Relaxed surfaces of Rb2CuAs (Cmcm)

Miller indices refer to the conventional cell with roughly a = 10.5 Å, b = 7.9 Å, c = 6.0 Å. A slab's termination, or an adsorbate's site, needn't be the most stable one. Unless it was free, the lattice is the bulk crystal's, which may come from another functional.

A (110) slab (6 As, 6 Cu and 12 Rb atoms), relaxed in r2SCAN+rVV10:
24
Lattice="6.0563 0 0 0 6.4724 0 0 0 34.1559" pbc="T T F"
Rb 4.542 0.286 8.333
Rb 1.514 4.734 9.648
As 4.542 3.278 9.711
Cu 0.035 2.054 10.936
Cu 2.993 2.054 10.936
Rb 4.542 5.577 12.181
As 1.514 0.882 12.276
Rb 1.514 4.104 13.825
Rb 4.542 1.895 14.135
As 4.542 5.036 15.686
Rb 1.514 0.46 15.932
Cu 0 3.968 17.078
Cu 3.028 3.968 17.078
Rb 4.542 1.003 18.224
As 1.514 2.899 18.469
Rb 1.514 6.04 20.021
Rb 4.542 3.831 20.33
As 4.542 0.58 21.88
Rb 1.514 2.358 21.975
Cu 3.063 5.881 23.22
Cu 6.022 5.881 23.22
As 1.514 4.657 24.445
Rb 4.542 3.201 24.508
Rb 1.514 1.177 25.823
